Ca3Cd2As4 (C2/m)

This crystal was built from Sr3Zn2P4 (C2/m; itself a constructed crystal) by replacing Sr by Ca, then replacing Zn by Cd, then replacing P by As.

r2SCAN: meta-GGA DFT (our DFT code), gave the structure
PBEsol: plane-wave DFT (our DFT code), relaxed for itself
PET-OMat-S: machine-learned potential, relaxed for itself
GAM: plane-wave DFT (VASP), relaxed for itself

Computing times, on virtual CPUs of a shared AMD EPYC server
Method | k-points | One run
r2SCAN (our DFT code) | 8×6×8 | 88 s on 2 CPUs
PBEsol (our DFT code) | 8×6×8 | 2.2 min on 1 CPU
GAM (VASP) | 8×6×8 | not given
r2SCAN+SOC (our DFT code) | 8×6×8 | 80 s on 6 CPUs
HSE06 (our DFT code) | 8×6×8 | 54 s on 16 CPUs
HISS (our DFT code) | 8×6×8 | 57 s on 16 CPUs
PET-OMat-S | n/a | under 1 s on 1 CPU
One run is the wall time to compute the 9-atom cell from scratch, at fixed geometry with those k-points, plus any analysis of its bands, orbitals and charges, which differs between methods.

GAM is a nonseparable gradient functional of the Minnesota family, made for molecules, including those with transition metals. The density of states is a broadened average over interpolated bands, and can be 20% or more from the value at the Fermi level itself.

The crystal is monoclinic (C2/m). Its primitive cell in POSCAR format:
Ca3Cd2As4
1.0
0 4.3472 0
-2.6653 0 6.4133
7.8396 -2.1736 -0.0635
As Cd Ca
4 2 3
Direct
0.2097 0.2238 0.4194
0.7903 0.7762 0.5806
0.5074 0.3265 0.0148
0.4926 0.6735 0.9852
0.3334 0.0267 0.6669
0.6666 0.9733 0.3331
0 0 0
0.1425 0.5681 0.2849
0.8575 0.4319 0.7151

Property | Method and value
Formation energy (eV/atom) | r2SCAN gives −0.950, PBEsol gives −0.799, PET-OMat-S gives −0.775, GAM gives −0.396
Volume per atom (Å³) | r2SCAN gives 24.20, PBEsol gives 23.26, PET-OMat-S gives 24.68, GAM gives 25.67
Bulk modulus (GPa) | PET-OMat-S gives 43
Density of states at E_F (states/eV per atom) | r2SCAN gives 0.08, PBEsol gives 0.14, GAM gives 0.14
Highest phonon at Γ (cm⁻¹) | r2SCAN gives 225, PBEsol gives 215, PET-OMat-S gives 205

It has no band gap in r2SCAN, and the states at the Fermi level are mainly As p. It has none in HSE06 either.

At 0 K, r2SCAN finds no imaginary vibration at the zone centre.